Relaxed structures from a DFT study of these cases:
- the reaction Al* + F* + CH3SH(g) → Al(SCH3)* + HF(g) at a top Al atom (originally bonded to 5 F) on α-AlF3(01-12) at its fivefold site
- the reaction Al(SCH3)* + 2 F* → Al vacancy + AlF2(SCH3)(g) at a top Al atom (originally bonded to 5 F) on α-AlF3(01-12) at its fivefold site
- the reaction Al* + 3 F* → Al vacancy + AlF3(g) at a top Al atom (originally bonded to 5 F) on α-AlF3(01-12) at its fivefold site
- the reaction Al* + 3 F* + CH3SH(g) → Al vacancy + AlF2(SCH3)(g) + HF(g) at a top Al atom (originally bonded to 5 F) on α-AlF3(01-12) at its fivefold site
- the vacancy left by removing a top Al atom (originally bonded to 5 F) and 3 F on α-AlF3(01-12) at its fivefold site
- the etch reaction AlF3(s) + CH3SH(g) → AlF2(SCH3)(g) + HF(g) of bulk AlF3 (R-3c)
- a top Al atom (originally bonded to 5 F) carrying 1 SCH3 (the surface has 1 F fewer) on α-AlF3(01-12) at its fivefold site

They can include metastable forms and reference structures, such as a clean host or a free molecule. Learned potentials proposed many of the starting structures, and made any amorphous part.

A slab (Al48CF143H3S), relaxed in r2SCAN+rVV10 with the first 56 atoms held:
196
Lattice="13.872 0 0 0.5614 13.8607 0 0 0 30" pbc="T T F"
F 6.68 0.451 6
F 13.616 0.451 6.001
F 3.353 3.916 6
F 10.285 3.914 6.001
F 6.958 7.379 6.001
F 13.898 7.383 6
F 3.633 10.847 6
F 10.57 10.849 6
F 1.965 0.369 7.363
F 8.901 0.369 7.363
F 3.991 1.794 7.396
F 10.927 1.794 7.397
F 5.574 3.834 7.363
F 12.509 3.834 7.362
F 0.663 5.26 7.395
F 7.6 5.259 7.396
F 2.246 7.3 7.363
F 9.181 7.299 7.362
F 4.272 8.725 7.396
F 11.207 8.725 7.395
F 5.854 10.765 7.363
F 12.791 10.765 7.363
F 0.944 12.19 7.396
F 7.88 12.19 7.396
Al 0.153 0.141 7.579
Al 7.089 0.141 7.579
Al 3.762 3.606 7.579
Al 10.697 3.606 7.58
Al 0.434 7.072 7.579
Al 7.37 7.071 7.579
Al 4.042 10.536 7.579
Al 10.978 10.537 7.579
Al 3.605 0.18 7.966
Al 10.541 0.18 7.967
Al 0.277 3.646 7.966
Al 7.214 3.645 7.967
Al 3.886 7.111 7.966
Al 10.822 7.111 7.965
Al 0.559 10.576 7.966
Al 7.494 10.576 7.966
F 6.93 1.913 8.076
F 13.866 1.913 8.076
F 2.002 3.298 8.083
F 8.938 3.297 8.086
F 3.603 5.378 8.076
F 10.539 5.378 8.075
F 5.611 6.763 8.085
F 12.546 6.763 8.082
F 7.211 8.843 8.075
F 14.147 8.843 8.077
F 2.283 10.227 8.084
F 9.219 10.228 8.083
F 3.883 12.308 8.076
F 10.819 12.308 8.077
F 5.891 13.693 8.084
F 12.827 13.693 8.084
F 4.147 3.341 9.429
F 0.814 6.803 9.423
F 7.744 6.809 9.426
F 4.421 10.27 9.425
F 11.357 10.27 9.418
F 1.105 13.719 9.41
F 8.026 13.739 9.428
F 11.05 3.362 9.451
F 3.298 0.603 9.618
F 10.221 0.599 9.612
F 6.912 4.061 9.625
F 13.846 4.086 9.603
F 3.571 7.532 9.616
F 10.509 7.52 9.616
F 7.178 11 9.616
F 14.116 10.992 9.616
F 12.4 0.585 10.85
F 0.693 2.005 10.849
F 5.459 0.601 10.891
F 7.607 2.019 10.904
F 2.143 4.067 10.856
F 9.064 4.067 10.93
F 4.277 5.481 10.901
F 11.213 5.477 10.945
F 5.731 7.532 10.875
F 12.675 7.525 10.872
F 0.941 8.936 10.893
F 7.878 8.952 10.89
F 2.408 10.985 10.879
F 9.341 11.003 10.872
F 4.557 12.413 10.887
F 11.497 12.409 10.868
Al 0.277 0.27 11.114
Al 7.215 0.281 11.147
Al 0.548 7.195 11.14
Al 7.484 7.21 11.144
Al 4.161 10.673 11.14
Al 11.093 10.676 11.132
Al 3.885 3.742 11.151
Al 10.818 3.735 11.214
Al 10.685 0.275 11.34
Al 0.426 3.735 11.319
Al 0.692 10.666 11.349
Al 3.747 0.282 11.357
Al 7.355 3.751 11.376
Al 4.022 7.212 11.352
Al 10.956 7.214 11.352
Al 7.632 10.681 11.353
F 3.493 2.044 11.622
F 10.428 2.017 11.614
F 5.597 3.425 11.627
F 12.559 3.367 11.555
F 7.092 5.515 11.62
F 14.05 5.494 11.613
F 2.269 6.886 11.613
F 9.198 6.898 11.616
F 3.774 8.975 11.618
F 10.7 8.985 11.592
F 5.877 10.356 11.617
F 12.81 10.353 11.613
F 7.379 12.443 11.62
F 14.325 12.432 11.606
F 2.553 13.812 11.611
F 9.492 13.803 11.614
F 13.833 0.742 12.841
F 6.909 0.749 12.886
F 3.565 4.2 12.906
F 14.113 7.629 12.893
F 7.152 7.676 12.878
F 3.849 11.145 12.877
F 10.784 11.156 12.868
F 0.918 3.473 13.022
F 10.519 4.116 12.95
F 4.13 0.014 13.084
F 7.708 3.49 13.111
F 4.404 6.941 13.076
F 11.364 7.016 13.058
F 1.078 10.368 13.066
F 8.028 10.417 13.075
F 11.661 13.854 13.055
F 12.729 4.286 13.908
F 1.222 12.51 14.318
F 2.115 0.58 14.444
F 9.08 0.647 14.393
F 11.313 2.133 14.383
F 7.859 5.626 14.448
F 2.374 7.558 14.395
F 9.305 7.621 14.369
F 4.538 9.076 14.409
F 11.47 9.117 14.406
F 6.009 11.031 14.402
F 12.944 11.043 14.417
F 8.152 12.559 14.432
Al 0.379 0.373 14.471
Al 7.332 0.436 14.532
F 4.15 2.151 14.451
F 5.69 4.051 14.545
Al 7.574 7.36 14.526
Al 4.268 10.813 14.521
Al 11.194 10.846 14.518
Al 3.927 3.888 14.572
Al 0.63 7.374 14.553
Al 11.094 3.901 14.679
F 0.894 5.622 14.655
Al 0.403 3.849 14.777
Al 3.882 0.388 14.934
Al 10.845 0.431 14.875
Al 4.145 7.337 14.906
Al 11.06 7.378 14.887
Al 0.838 10.803 14.895
Al 7.768 10.804 14.916
F 0.266 2.046 15.015
Al 7.557 3.866 14.957
F 10.766 5.618 15.017
F 5.686 0.139 15.098
F 12.653 0.066 15.104
F 9.367 3.57 15.127
F 3.818 5.543 15.144
F 5.941 7.038 15.107
F 12.87 7.093 15.118
F 7.447 9.006 15.14
F 2.638 10.494 15.09
F 9.568 10.522 15.105
F 11.083 12.488 15.123
F 7.238 2.062 15.175
F 2.238 3.63 15.184
F 0.537 9.016 15.161
F 4.16 12.448 15.151
F 3.578 0.788 16.523
F 10.564 0.832 16.47
F 7.274 4.283 16.541
F 3.823 7.757 16.483
F 10.747 7.797 16.468
F 7.459 11.221 16.495
F 0.577 11.289 16.465
S 12.747 4.076 16.563
H 12.531 1.735 17.203
C 12.89 2.642 17.679
H 13.928 2.544 17.987
H 12.273 2.852 18.548

A slab (Al48CF143H3S), relaxed in r2SCAN+rVV10 with the first 56 atoms held:
196
Lattice="13.872 0 0 0.5614 13.8607 0 0 0 30" pbc="T T F"
F 6.68 0.451 6
F 13.616 0.451 6.001
F 3.353 3.916 6
F 10.285 3.914 6.001
F 6.958 7.379 6.001
F 13.898 7.383 6
F 3.633 10.847 6
F 10.57 10.849 6
F 1.965 0.369 7.363
F 8.901 0.369 7.363
F 3.991 1.794 7.396
F 10.927 1.794 7.397
F 5.574 3.834 7.363
F 12.509 3.834 7.362
F 0.663 5.26 7.395
F 7.6 5.259 7.396
F 2.246 7.3 7.363
F 9.181 7.299 7.362
F 4.272 8.725 7.396
F 11.207 8.725 7.395
F 5.854 10.765 7.363
F 12.791 10.765 7.363
F 0.944 12.19 7.396
F 7.88 12.19 7.396
Al 0.153 0.141 7.579
Al 7.089 0.141 7.579
Al 3.762 3.606 7.579
Al 10.697 3.606 7.58
Al 0.434 7.072 7.579
Al 7.37 7.071 7.579
Al 4.042 10.536 7.579
Al 10.978 10.537 7.579
Al 3.605 0.18 7.966
Al 10.541 0.18 7.967
Al 0.277 3.646 7.966
Al 7.214 3.645 7.967
Al 3.886 7.111 7.966
Al 10.822 7.111 7.965
Al 0.559 10.576 7.966
Al 7.494 10.576 7.966
F 6.93 1.913 8.076
F 13.866 1.913 8.076
F 2.002 3.298 8.083
F 8.938 3.297 8.086
F 3.603 5.378 8.076
F 10.539 5.378 8.075
F 5.611 6.763 8.085
F 12.546 6.763 8.082
F 7.211 8.843 8.075
F 14.147 8.843 8.077
F 2.283 10.227 8.084
F 9.219 10.228 8.083
F 3.883 12.308 8.076
F 10.819 12.308 8.077
F 5.891 13.693 8.084
F 12.827 13.693 8.084
F 4.148 3.341 9.428
F 0.814 6.804 9.421
F 7.744 6.809 9.425
F 4.419 10.27 9.426
F 11.357 10.268 9.418
F 1.105 13.722 9.41
F 8.025 13.739 9.428
F 11.05 3.363 9.453
F 3.299 0.602 9.619
F 10.222 0.6 9.612
F 6.915 4.062 9.625
F 13.848 4.082 9.605
F 3.569 7.533 9.616
F 10.506 7.524 9.615
F 7.177 11 9.616
F 14.116 10.988 9.617
F 12.401 0.587 10.848
F 5.458 0.599 10.893
F 0.696 2.007 10.863
F 7.607 2.02 10.903
F 2.145 4.071 10.852
F 9.065 4.068 10.937
F 4.279 5.482 10.9
F 11.212 5.479 10.938
F 5.731 7.533 10.872
F 12.673 7.528 10.874
F 0.939 8.934 10.898
F 7.877 8.952 10.89
F 2.406 10.981 10.883
F 9.34 11.001 10.87
F 4.556 12.412 10.889
F 11.497 12.408 10.865
Al 0.277 0.269 11.116
Al 7.215 0.281 11.147
Al 3.886 3.741 11.15
Al 0.548 7.194 11.136
Al 7.482 7.21 11.142
Al 4.161 10.672 11.141
Al 11.092 10.677 11.132
Al 10.82 3.736 11.218
Al 10.687 0.276 11.342
Al 0.429 3.738 11.323
Al 4.021 7.211 11.349
Al 10.952 7.213 11.345
Al 3.746 0.281 11.359
Al 7.356 3.75 11.377
Al 0.69 10.665 11.351
Al 7.631 10.681 11.353
F 3.492 2.044 11.621
F 10.43 2.02 11.618
F 5.597 3.424 11.626
F 12.562 3.371 11.559
F 7.091 5.515 11.62
F 14.045 5.499 11.605
F 2.268 6.884 11.61
F 9.195 6.899 11.615
F 3.774 8.974 11.619
F 10.699 8.984 11.594
F 5.876 10.355 11.617
F 12.807 10.351 11.614
F 7.38 12.442 11.62
F 14.323 12.428 11.604
F 2.553 13.809 11.61
F 9.492 13.804 11.611
F 13.835 0.726 12.841
F 6.905 0.748 12.885
F 3.571 4.2 12.905
F 14.111 7.615 12.894
F 7.147 7.677 12.878
F 3.848 11.142 12.879
F 10.781 11.158 12.866
F 0.936 3.518 13.027
F 10.529 4.133 12.956
F 4.118 0.014 13.087
F 7.704 3.488 13.112
F 4.41 6.941 13.073
F 11.35 7.002 13.056
F 1.069 10.363 13.071
F 8.028 10.417 13.075
F 11.667 13.847 13.053
F 12.74 4.274 13.915
F 1.209 12.505 14.322
F 9.08 0.647 14.362
F 4.139 2.147 14.447
F 11.309 2.132 14.359
F 7.845 5.625 14.44
F 2.371 7.547 14.364
F 9.297 7.606 14.381
F 4.533 9.075 14.418
F 11.447 9.116 14.389
F 6.007 11.028 14.398
F 12.937 11.026 14.434
F 8.152 12.557 14.439
Al 0.368 0.37 14.479
Al 7.337 0.437 14.53
F 2.106 0.571 14.478
Al 7.56 7.357 14.526
Al 4.267 10.813 14.523
Al 11.185 10.851 14.517
Al 3.925 3.883 14.572
F 5.688 4.041 14.556
Al 0.632 7.382 14.554
Al 11.101 3.895 14.689
Al 0.402 3.86 14.794
F 0.878 5.634 14.765
Al 3.883 0.386 14.942
Al 10.842 0.439 14.88
Al 4.136 7.334 14.9
Al 11.052 7.381 14.865
Al 0.836 10.804 14.903
Al 7.764 10.805 14.917
F 0.25 2.059 14.958
Al 7.559 3.863 14.958
F 5.69 0.139 15.089
F 12.645 0.07 15.114
F 9.367 3.579 15.12
F 3.817 5.54 15.137
F 10.795 5.614 15.054
F 5.931 7.041 15.118
F 12.862 7.117 15.099
F 7.445 9.003 15.136
F 2.636 10.498 15.089
F 9.564 10.521 15.112
F 11.079 12.489 15.118
F 7.245 2.061 15.18
F 2.236 3.633 15.189
F 0.55 9.012 15.178
F 4.163 12.446 15.156
F 3.609 0.79 16.532
F 10.519 0.839 16.46
F 7.285 4.295 16.541
F 3.779 7.746 16.473
F 10.77 7.787 16.462
F 7.449 11.211 16.497
F 0.575 11.276 16.476
S 12.704 3.721 16.597
H 12.084 6.03 17.18
C 12.594 5.201 17.658
H 13.601 5.493 17.951
H 12.041 4.905 18.546

A slab (Al48CF143H3S), relaxed in r2SCAN+rVV10 with the first 56 atoms held:
196
Lattice="13.872 0 0 0.5614 13.8607 0 0 0 30" pbc="T T F"
F 6.68 0.451 6
F 13.616 0.451 6.001
F 3.353 3.916 6
F 10.285 3.914 6.001
F 6.958 7.379 6.001
F 13.898 7.383 6
F 3.633 10.847 6
F 10.57 10.849 6
F 1.965 0.369 7.363
F 8.901 0.369 7.363
F 3.991 1.794 7.396
F 10.927 1.794 7.397
F 5.574 3.834 7.363
F 12.509 3.834 7.362
F 0.663 5.26 7.395
F 7.6 5.259 7.396
F 2.246 7.3 7.363
F 9.181 7.299 7.362
F 4.272 8.725 7.396
F 11.207 8.725 7.395
F 5.854 10.765 7.363
F 12.791 10.765 7.363
F 0.944 12.19 7.396
F 7.88 12.19 7.396
Al 0.153 0.141 7.579
Al 7.089 0.141 7.579
Al 3.762 3.606 7.579
Al 10.697 3.606 7.58
Al 0.434 7.072 7.579
Al 7.37 7.071 7.579
Al 4.042 10.536 7.579
Al 10.978 10.537 7.579
Al 3.605 0.18 7.966
Al 10.541 0.18 7.967
Al 0.277 3.646 7.966
Al 7.214 3.645 7.967
Al 3.886 7.111 7.966
Al 10.822 7.111 7.965
Al 0.559 10.576 7.966
Al 7.494 10.576 7.966
F 6.93 1.913 8.076
F 13.866 1.913 8.076
F 2.002 3.298 8.083
F 8.938 3.297 8.086
F 3.603 5.378 8.076
F 10.539 5.378 8.075
F 5.611 6.763 8.085
F 12.546 6.763 8.082
F 7.211 8.843 8.075
F 14.147 8.843 8.077
F 2.283 10.227 8.084
F 9.219 10.228 8.083
F 3.883 12.308 8.076
F 10.819 12.308 8.077
F 5.891 13.693 8.084
F 12.827 13.693 8.084
F 4.137 3.336 9.416
F 11.063 3.351 9.449
F 0.807 6.804 9.425
F 7.75 6.803 9.421
F 4.419 10.267 9.423
F 11.359 10.268 9.42
F 1.093 13.734 9.424
F 8.03 13.73 9.42
F 3.294 0.603 9.615
F 10.236 0.616 9.617
F 6.914 4.078 9.611
F 13.839 4.067 9.616
F 3.572 7.536 9.614
F 10.522 7.515 9.624
F 7.179 10.999 9.613
F 14.122 10.998 9.617
F 5.46 0.594 10.88
F 12.399 0.602 10.886
F 0.678 2.013 10.885
F 7.605 2.013 10.866
F 2.132 4.064 10.875
F 9.073 4.064 10.939
F 4.276 5.48 10.872
F 11.215 5.476 10.915
F 5.739 7.531 10.872
F 12.673 7.522 10.909
F 0.947 8.943 10.882
F 7.885 8.943 10.874
F 2.412 10.989 10.886
F 9.346 10.993 10.869
F 4.558 12.407 10.879
F 11.501 12.416 10.855
Al 0.277 0.274 11.142
Al 7.215 0.273 11.137
Al 3.879 3.739 11.132
Al 0.556 7.204 11.143
Al 7.489 7.205 11.137
Al 4.165 10.668 11.14
Al 11.098 10.677 11.136
Al 10.826 3.742 11.189
Al 3.747 0.276 11.348
Al 0.421 3.742 11.349
Al 7.344 3.743 11.338
Al 4.029 7.207 11.347
Al 7.635 10.671 11.344
Al 10.686 0.277 11.354
Al 10.958 7.204 11.379
Al 0.697 10.672 11.355
F 3.49 2.039 11.611
F 10.438 2.04 11.646
F 5.59 3.412 11.583
F 12.55 3.409 11.62
F 7.091 5.508 11.605
F 14.046 5.504 11.619
F 2.276 6.882 11.61
F 9.202 6.884 11.617
F 3.777 8.969 11.617
F 10.702 8.975 11.601
F 5.882 10.347 11.608
F 12.814 10.354 11.612
F 7.387 12.434 11.611
F 14.321 12.436 11.616
F 2.555 13.81 11.61
F 9.494 13.813 11.606
F 6.92 0.729 12.873
F 13.85 0.733 12.881
F 3.593 4.205 12.87
F 7.187 7.667 12.876
F 14.138 7.67 12.88
F 3.869 11.13 12.879
F 10.8 11.199 12.856
F 7.667 3.452 13.045
F 10.586 4.209 12.957
F 0.823 3.475 13.069
F 4.432 6.929 13.063
F 11.317 6.889 13.109
F 1.084 10.397 13.074
F 8.023 10.384 13.059
F 11.635 13.846 13.073
F 4.697 13.856 13.065
F 11.535 9.109 14.107
F 2.134 0.628 14.432
F 4.295 2.13 14.386
F 11.296 2.08 14.437
F 7.918 5.595 14.377
F 2.427 7.562 14.403
F 9.344 7.641 14.435
F 4.576 9.062 14.413
F 6.025 11.028 14.427
F 1.257 12.524 14.4
F 8.178 12.515 14.391
Al 0.392 0.395 14.526
Al 7.322 0.389 14.523
F 9.066 0.612 14.454
Al 4 3.866 14.516
F 5.735 4.107 14.459
F 12.697 4.103 14.454
F 0.945 5.612 14.451
Al 7.611 7.331 14.52
Al 0.688 7.357 14.523
Al 4.286 10.802 14.526
Al 11.221 10.801 14.494
F 12.965 11.033 14.468
Al 10.942 3.791 14.626
Al 3.904 0.387 14.905
Al 10.841 0.359 14.926
F 9.239 3.335 14.898
Al 0.581 3.841 14.9
Al 7.505 3.82 14.882
Al 4.188 7.313 14.904
Al 11.135 7.511 14.926
Al 0.864 10.793 14.925
Al 7.795 10.772 14.9
F 9.596 10.445 15.046
F 5.693 0.037 15.078
F 12.647 0.036 15.104
F 0.254 2.043 15.125
F 7.129 2.025 15.124
F 2.377 3.525 15.072
F 3.852 5.516 15.118
F 5.985 6.984 15.092
F 12.927 7.087 15.1
F 0.575 8.998 15.145
F 7.445 8.979 15.13
F 2.663 10.469 15.093
F 4.144 12.448 15.132
F 11.074 12.433 15.14
S 10.545 5.527 16.053
F 11.025 8.405 16.358
F 3.64 0.832 16.484
F 10.574 0.795 16.509
F 0.381 4.215 16.515
F 7.311 4.254 16.473
F 3.893 7.727 16.487
F 0.605 11.221 16.509
F 7.536 11.199 16.485
H 12.68 5.242 17.206
C 11.676 5.539 17.487
H 11.649 6.555 17.87
H 11.258 4.849 18.216
